Relaxed surfaces of NdBiO2Cl2 (P4mm)

Miller indices refer to the conventional cell with roughly a = 4.0 Å, c = 7.1 Å. A slab's termination, or an adsorbate's site, needn't be the most stable one. Unless it was free, the lattice is the bulk crystal's, which may come from another functional.

A (001) slab (2 Bi, 4 Cl, 2 Nd and 4 O atoms), relaxed in r2SCAN with the first 4 atoms held:
12
Lattice="3.9725 0 0 0 3.9725 0 0 0 27.7735" pbc="T T F"
Bi 1.986 1.986 11.359
Cl 0 0 12.923
Cl 1.986 1.986 14.851
Nd 0 0 15.994
Cl 1.986 1.986 7.497
Nd 0 0 8.932
O 1.986 0 10.144
O 0 1.986 10.144
O 1.986 0 17.224
O 0 1.986 17.224
Bi 1.986 1.986 18.454
Cl 0 0 19.815

A (100) slab (8 Bi, 16 Cl, 8 Nd and 16 O atoms), relaxed in r2SCAN with the first 18 atoms held:
48
Lattice="3.9725 0 0 0 14.1818 0 0 0 31.41" pbc="T T F"
O 1.986 1.304 13.719
Cl 0 4.014 13.719
Nd 0 7.086 13.719
O 1.986 8.395 13.719
Cl 0 11.105 13.719
Nd 0 14.176 13.719
O 0 1.304 15.705
Bi 1.986 2.45 15.705
Cl 1.986 5.943 15.705
O 0 8.395 15.705
Bi 1.986 9.541 15.705
Cl 1.986 13.033 15.705
O 1.986 1.304 17.691
Cl 0 4.014 17.691
Nd 0 7.086 17.691
O 1.986 8.395 17.691
Cl 0 11.105 17.691
Nd 0 14.176 17.691
O 0 1.389 7.808
Cl 1.986 6.053 7.778
Bi 1.986 2.491 7.997
Cl 0 11.568 9.271
O 1.986 1.313 9.748
Cl 0 3.958 9.693
Nd 0 7.123 9.658
Nd 0 0.035 9.77
O 1.986 8.314 9.827
Bi 1.986 9.487 11.611
Cl 1.986 5.872 11.729
O 0 8.383 11.726
Cl 1.986 13.083 11.73
O 0 1.358 11.766
Bi 1.986 2.496 11.867
Bi 1.986 9.587 19.543
O 0 8.449 19.644
O 0 1.292 19.684
Cl 1.986 5.992 19.68
Cl 1.986 12.963 19.681
Bi 1.986 2.396 19.799
O 1.986 1.223 21.583
Nd 0 7.125 21.64
O 1.986 8.404 21.662
Cl 0 11.049 21.717
Nd 0 0.032 21.752
Cl 0 4.477 22.139
Bi 1.986 9.582 23.413
O 0 8.48 23.602
Cl 1.986 13.143 23.632

A (103) slab (12 Bi, 24 Cl, 12 Nd and 24 O atoms), relaxed in r2SCAN with the first 26 atoms held:
72
Lattice="7.945 0 0 0 13.8675 0 0 0 27.7076" pbc="T T F"
Cl 0 9.092 11.823
Cl 3.972 9.092 11.823
Nd 0 0.209 12.431
Nd 3.972 0.209 12.431
O 0 2.586 12.541
O 3.972 2.586 12.541
Cl 1.986 11.785 12.464
Cl 5.959 11.785 12.464
Bi 1.986 3.172 13.525
Bi 5.959 3.172 13.525
O 1.986 0.879 13.556
O 5.959 0.879 13.556
Cl 0 5.678 13.854
Cl 3.972 5.678 13.854
Cl 1.986 8.371 14.495
Cl 5.959 8.371 14.495
Nd 0 10.663 14.462
Nd 3.972 10.663 14.462
O 0 13.039 14.572
O 3.972 13.039 14.572
O 1.986 11.332 15.588
O 5.959 11.332 15.588
Bi 1.986 13.625 15.557
Bi 5.959 13.625 15.557
Cl 0 2.264 15.885
Cl 3.972 2.264 15.885
Cl 2.025 7.077 6.415
Cl 5.92 7.077 6.415
Cl 0 4.34 7.821
Nd 0 7.27 8.342
Nd 3.972 7.466 8.342
O 0 9.61 8.579
O 3.972 9.681 8.6
O 1.97 7.872 9.579
O 5.975 7.872 9.579
Bi 1.941 10.133 9.602
Bi 6.004 10.133 9.602
Cl 0 12.53 9.914
Cl 3.972 12.564 9.947
Cl 1.996 1.528 10.196
Cl 5.949 1.528 10.196
O 3.972 5.999 10.294
Nd 0 3.711 10.469
Nd 3.972 3.656 10.508
O 0 6.095 10.497
O 2.005 4.372 11.479
O 5.94 4.372 11.479
Bi 1.992 6.66 11.475
Bi 5.953 6.66 11.475
Cl 1.987 4.967 16.479
Cl 5.958 4.967 16.479
Nd 0 7.269 16.501
Nd 3.972 7.256 16.512
O 0 9.617 16.607
O 3.972 9.631 16.57
O 1.983 7.906 17.631
O 5.962 7.906 17.631
Bi 2.036 10.306 17.57
Bi 5.909 10.306 17.57
Cl 3.972 12.573 17.829
Cl 0 12.573 17.86
Nd 0 3.834 18.559
Nd 3.972 3.795 18.553
O 3.972 6.249 18.648
O 0 6.305 18.662
Cl 1.975 1.789 18.81
Cl 5.97 1.789 18.81
O 1.994 4.665 19.555
O 5.951 4.665 19.555
Bi 2.014 6.771 19.559
Bi 5.931 6.771 19.559
Cl 3.972 9.385 19.857

A (102) slab (5 Bi, 10 Cl, 5 Nd and 10 O atoms), relaxed in r2SCAN with the first 8 atoms held:
30
Lattice="3.9725 0 0 0 10.6491 0 0 0 27.4232" pbc="T T F"
O 1.986 5.59 11.728
O 0 4.108 13.05
Nd 0 1.754 13.396
Cl 0 7.395 13.749
Bi 1.986 4.871 13.905
Cl 1.986 10.16 13.866
O 1.986 2.626 14.373
O 0 1.144 15.695
Cl 1.986 6.719 6.74
O 0 10.333 7.893
Nd 0 8.054 8.18
Cl 0 3.253 8.497
Bi 1.986 0.313 8.836
O 1.986 8.818 9.223
O 0 7.06 10.335
Nd 0 4.698 10.819
Cl 0 10.422 11.106
Cl 1.986 2.478 11.199
Bi 1.986 7.799 11.388
Nd 0 9.482 16.089
Cl 0 4.503 16.268
Cl 1.986 7.245 16.423
Bi 1.986 1.906 16.687
O 1.986 10.316 17.037
O 0 8.88 18.349
Nd 0 6.471 18.7
Cl 0 1.48 18.867
Cl 1.986 4.501 19.248
Bi 1.986 9.559 19.177
O 1.986 7.465 19.533
